Relaxed surfaces of YPd3O4 (Pm-3n)

Miller indices refer to the conventional cell with roughly a = 5.7 Å. A slab's termination, or an adsorbate's site, needn't be the most stable one. Unless it was free, the lattice is the bulk crystal's, which may come from another functional.

A (211) slab (40 O, 30 Pd and 10 Y atoms), relaxed in PBEsol:
80
Lattice="8.1651 0 0 0 10.0002 0 0 0 27.0854" pbc="T T F"
O 2.213 4.233 7.87
O 5.952 9.233 7.87
Pd 7.28 0.669 8.288
Pd 0.885 5.669 8.288
O 0.059 2.362 8.899
O 4.121 2.414 8.853
Pd 2.089 2.495 8.857
O 4.044 7.414 8.853
O 8.106 7.362 8.899
Pd 6.076 7.495 8.857
Y 3.897 4.99 9.03
Y 4.268 9.991 9.03
Pd 7.112 4.036 9.227
Pd 1.053 9.036 9.227
O 2.037 0.728 9.91
O 6.128 5.728 9.91
O 6.143 0.86 10.14
O 2.022 5.86 10.14
Pd 5.092 2.503 10.628
Pd 3.073 7.503 10.628
Y 0.062 1.602 11.035
Y 8.103 6.602 11.035
O 4.059 4.162 11.219
O 4.106 9.162 11.219
O 0.01 4.132 11.26
Pd 2.016 4.161 11.274
O 8.155 9.133 11.26
Pd 6.149 9.161 11.274
Pd 3.04 0.808 11.749
Pd 5.125 5.808 11.749
O 2.041 2.457 12.367
O 6.079 2.545 12.414
O 2.086 7.546 12.414
O 6.125 7.457 12.367
Pd 7.175 4.181 12.98
Pd 0.99 9.181 12.98
O 4.051 0.833 13.543
Pd 6.103 0.833 13.543
O 8.129 0.833 13.543
Y 4.083 3.333 13.543
O 0.036 5.833 13.543
Pd 2.062 5.833 13.543
O 4.114 5.833 13.543
Y 4.083 8.334 13.543
Pd 0.99 2.486 14.106
Pd 7.175 7.486 14.106
O 2.086 4.121 14.671
O 6.125 4.21 14.718
O 6.079 9.121 14.671
O 2.041 9.21 14.718
Pd 3.04 0.859 15.337
Pd 5.125 5.859 15.337
Pd 6.149 2.506 15.812
O 8.155 2.534 15.825
O 0.01 7.534 15.825
Pd 2.016 7.506 15.812
O 4.106 2.505 15.866
O 4.059 7.505 15.866
Y 0.062 0.065 16.05
Y 8.103 5.065 16.05
Pd 3.073 4.164 16.458
Pd 5.092 9.164 16.458
O 6.143 0.807 16.945
O 2.022 5.807 16.945
O 2.037 0.939 17.176
O 6.128 5.939 17.176
Pd 1.053 2.631 17.859
Pd 7.112 7.631 17.859
Y 4.268 1.676 18.055
Y 3.897 6.676 18.055
Pd 6.076 4.172 18.228
O 4.044 4.252 18.233
O 8.106 4.305 18.186
Pd 2.089 9.172 18.228
O 0.059 9.305 18.186
O 4.121 9.253 18.233
Pd 7.28 0.998 18.798
Pd 0.885 5.998 18.798
O 5.952 2.434 19.216
O 2.213 7.434 19.216

A (211) slab (40 O, 30 Pd and 10 Y atoms), relaxed in PBEsol with the first 32 atoms held:
80
Lattice="8.1651 0 0 0 10.0002 0 0 0 26.4961" pbc="T T F"
O 2.041 0.833 11.186
O 6.124 0.833 11.186
O 2.041 5.833 11.186
O 6.124 5.833 11.186
Pd 5.103 2.5 11.775
Pd 3.062 7.5 11.775
Y 0 1.667 12.364
O 0 4.167 12.364
Pd 2.041 4.167 12.364
O 4.083 4.167 12.364
Y 0 6.667 12.364
O 0 9.167 12.364
O 4.083 9.167 12.364
Pd 6.124 9.167 12.364
Pd 3.062 0.833 12.953
Pd 5.103 5.833 12.953
O 2.041 2.5 13.543
O 6.124 2.5 13.543
O 2.041 7.5 13.543
O 6.124 7.5 13.543
Pd 7.144 4.167 14.132
Pd 1.021 9.167 14.132
O 0 0.833 14.721
O 4.083 0.833 14.721
Pd 6.124 0.833 14.721
Y 4.083 3.333 14.721
O 0 5.833 14.721
Pd 2.041 5.833 14.721
O 4.083 5.833 14.721
Y 4.083 8.334 14.721
Pd 1.021 2.5 15.31
Pd 7.144 7.5 15.31
O 8.115 1.103 7.626
O 0.05 6.104 7.626
O 3.931 0.849 7.75
Pd 1.976 1.096 7.722
O 4.234 5.849 7.75
Pd 6.189 6.096 7.722
Y 0.074 3.39 8.009
Y 8.091 8.39 8.009
Pd 5.117 2.353 8.183
Pd 3.048 7.353 8.183
O 6.191 4.006 8.741
O 1.974 9.006 8.741
O 2.015 4.171 8.832
O 6.15 9.171 8.832
Pd 7.139 0.865 9.41
Pd 1.026 5.865 9.41
Y 4.076 4.919 9.691
Y 4.089 9.919 9.691
O 4.083 2.529 10.043
O 4.082 7.53 10.043
Pd 2.058 2.52 10.059
O 8.155 2.495 10.115
O 0.01 7.495 10.115
Pd 6.107 7.52 10.059
Pd 7.098 4.15 10.606
Pd 1.067 9.15 10.606
O 2.08 4.131 15.78
O 6.085 9.131 15.78
O 6.037 4.134 15.87
O 2.128 9.134 15.87
Pd 3.049 0.834 16.518
Pd 5.116 5.834 16.518
O 4.07 2.557 16.92
O 4.095 7.557 16.92
Y 8.153 0.065 17.011
Y 0.012 5.065 17.011
Pd 6.094 2.448 17.061
O 8.119 2.644 17.085
Pd 2.071 7.448 17.061
O 0.046 7.644 17.085
Pd 3.092 4.204 17.621
Pd 5.073 9.204 17.621
O 1.836 0.726 18.074
O 6.312 0.708 18.07
O 1.853 5.708 18.07
O 6.329 5.726 18.074
Pd 1.322 2.556 18.746
Pd 6.843 7.556 18.746

A (110) slab (24 O, 18 Pd and 6 Y atoms), relaxed in PBEsol:
48
Lattice="5.7736 0 0 0 8.1651 0 0 0 27.5477" pbc="T T F"
O 1.344 1.831 7.709
O 4.429 1.831 7.709
Y 0 0.192 7.981
Pd 2.887 1.044 8.714
Pd 0 2.982 8.703
Pd 1.435 6.089 9.506
Pd 4.338 6.089 9.506
O 1.467 8.138 9.744
O 4.307 8.138 9.744
O 1.34 4.091 9.751
O 4.434 4.091 9.751
Pd 2.887 3.116 10.661
Pd 0 1.023 10.789
Y 0 4.213 11.619
O 1.459 2.085 11.736
O 4.315 2.085 11.736
Y 2.887 8.058 11.666
O 1.454 6.155 11.843
O 4.32 6.155 11.843
Pd 2.887 5.128 12.828
Pd 0 7.17 12.826
O 1.443 0.06 13.774
O 4.33 0.06 13.774
Pd 1.443 2.081 13.774
Pd 4.33 2.081 13.774
O 1.443 4.086 13.774
O 4.33 4.086 13.774
Pd 0 5.128 14.72
Pd 2.887 7.17 14.722
O 1.433 6.155 15.705
O 4.341 6.155 15.705
O 1.428 2.085 15.811
O 4.346 2.085 15.811
Y 2.887 4.213 15.929
Y 0 8.058 15.881
Pd 2.887 1.023 16.759
Pd 0 3.116 16.887
O 1.547 4.091 17.796
O 4.227 4.091 17.796
O 1.42 8.138 17.804
O 4.354 8.138 17.804
Pd 1.452 6.089 18.042
Pd 4.322 6.089 18.042
Pd 0 1.044 18.833
Pd 2.887 2.982 18.844
Y 2.887 0.192 19.567
O 1.543 1.831 19.839
O 4.231 1.831 19.839

A (111) slab (32 O, 24 Pd and 8 Y atoms), relaxed in PBEsol with the first 24 atoms held:
64
Lattice="8.1651 0 0 4.0826 7.0712 0 0 0 27.8003" pbc="T T F"
Y 4.083 2.357 11.817
O 0 0 12.65
O 4.083 0 12.65
Pd 6.124 0 12.65
Pd 1.021 1.768 12.65
O 2.041 3.536 12.65
O 6.124 3.536 12.65
Pd 5.103 5.303 12.65
Y 8.165 4.714 13.483
Pd 3.062 0.589 14.317
O 4.083 2.357 14.317
Pd 6.124 2.357 14.317
O 8.165 2.357 14.317
Pd 3.062 4.125 14.317
O 6.124 5.893 14.317
O 10.206 5.893 14.317
Y 0 0 15.15
O 2.041 1.179 15.984
O 6.124 1.179 15.984
Pd 9.186 2.946 15.984
O 4.083 4.714 15.984
Pd 6.124 4.714 15.984
O 8.165 4.714 15.984
Pd 9.186 6.482 15.984
O 0 0 7.826
Pd 2.029 0.05 7.78
Pd 7.107 1.733 7.78
O 6.376 3.579 7.822
O 10.043 3.732 7.822
Pd 3.111 5.289 7.78
O 8.077 6.831 7.822
Y 8.165 4.714 8.574
Pd 5.027 0.589 9.319
Pd 2.079 2.423 9.319
Pd 5.142 4.059 9.319
O 8.238 2.297 9.418
O 6.035 5.86 9.418
O 10.223 5.986 9.418
O 4.083 2.357 9.5
Y 0 0 10.104
O 2.08 1.193 10.99
O 6.091 1.205 10.99
Pd 7.168 2.932 11.016
O 4.076 4.673 10.99
O 8.165 4.714 11.044
Pd 10.207 4.741 11.016
Pd 7.121 6.469 11.016
Y 4.083 2.357 16.977
O 0 0 17.505
Pd 7.186 1.802 17.64
Pd 11.177 5.322 17.64
Pd 6.133 7.019 17.64
O 6.209 3.561 17.652
O 10.142 3.597 17.652
O 8.144 6.985 17.652
Y 8.165 4.714 18.409
O 4.083 2.357 19.225
Pd 5.229 0.701 19.355
Pd 2.075 2.192 19.355
O 8.202 2.283 19.385
Pd 4.944 4.178 19.355
O 6.041 5.898 19.385
O 10.252 5.962 19.385
Y 0 0 19.706

A (221) slab (48 O, 36 Pd and 12 Y atoms), relaxed in PBEsol with the first 40 atoms held:
96
Lattice="8.1651 0 0 4.0826 12.2477 0 0 0 26.3661" pbc="T T F"
Pd 9.186 3.742 11.018
Y 8.165 6.804 11.018
Pd 7.144 9.866 11.018
O 4.083 2.041 11.499
Pd 6.124 2.041 11.499
O 8.165 2.041 11.499
O 6.124 8.165 11.499
O 10.206 8.165 11.499
Pd 1.021 0.34 11.98
Pd 3.062 6.464 11.98
Y 4.083 9.526 11.98
O 4.083 4.763 12.461
Pd 6.124 4.763 12.461
O 8.165 4.763 12.461
O 6.124 10.887 12.461
O 10.206 10.887 12.461
Y 4.083 0 12.942
Pd 3.062 3.062 12.942
Pd 9.186 9.186 12.942
O 2.041 1.361 13.424
O 6.124 1.361 13.424
O 4.083 7.485 13.424
Pd 6.124 7.485 13.424
O 8.165 7.485 13.424
Y 8.165 2.722 13.905
Pd 9.186 5.784 13.905
Pd 11.227 11.907 13.905
O 2.041 4.083 14.386
O 6.124 4.083 14.386
O 4.083 10.206 14.386
Pd 6.124 10.206 14.386
O 8.165 10.206 14.386
Pd 5.103 2.381 14.867
Y 4.083 5.443 14.867
Pd 3.062 8.505 14.867
Pd 2.041 0.68 15.348
O 4.083 0.68 15.348
O 8.165 0.68 15.348
O 6.124 6.804 15.348
O 10.206 6.804 15.348
Pd 2.007 3.423 7.781
O 3.967 3.391 7.801
O 9.854 9.531 7.781
O 6.429 9.701 7.836
O 8.192 3.203 7.875
Pd 4.882 1.716 8.231
Pd 7.126 7.899 8.244
Y 8.336 10.838 8.299
O 6.116 0.156 8.644
Pd 10.206 6.237 8.635
O 1.873 0.113 8.666
O 4.015 6.106 8.739
O 8.168 6.227 8.769
Y 8.079 1.369 9.117
Pd 7.229 4.453 9.105
Pd 5.187 10.56 9.132
O 6.148 2.825 9.622
Pd 10.228 8.86 9.557
O 2.053 2.714 9.667
O 8.236 8.796 9.719
O 4.093 8.939 9.751
Y 4.144 4.189 9.851
Pd 5.045 7.189 10.028
Pd 3.012 1.009 10.072
O 6.131 5.505 10.509
Pd 10.206 11.622 10.533
O 2.002 5.452 10.591
O 4.072 11.522 10.564
O 8.159 11.583 10.592
Y 8.216 8.218 15.787
Pd 9.211 11.255 15.836
Pd 7.229 5.174 15.877
O 10.179 9.547 16.246
Pd 2.129 3.403 16.311
O 4.129 3.448 16.275
O 8.235 3.401 16.259
O 6.147 9.533 16.336
Pd 7.195 1.658 16.793
Pd 5.136 7.813 16.814
Y 4.025 10.672 16.757
O 4.221 6.037 17.121
O 10.277 12.232 17.283
Y 4.292 1.533 17.652
Pd 1.365 0.581 17.84
Pd 5.405 4.544 17.755
Pd 2.398 5.875 17.947
O 8.297 8.321 17.993
Pd 7.177 6.558 18.12
Pd 10.285 8.43 18.111
O 4.053 8.908 18.074
Pd 7.692 10.231 18.059
O 2.28 2.752 18.235
O 6.288 2.739 18.308
O 7.232 12.117 18.385
Y 8.419 3.632 18.507
O 8.815 5.644 18.895
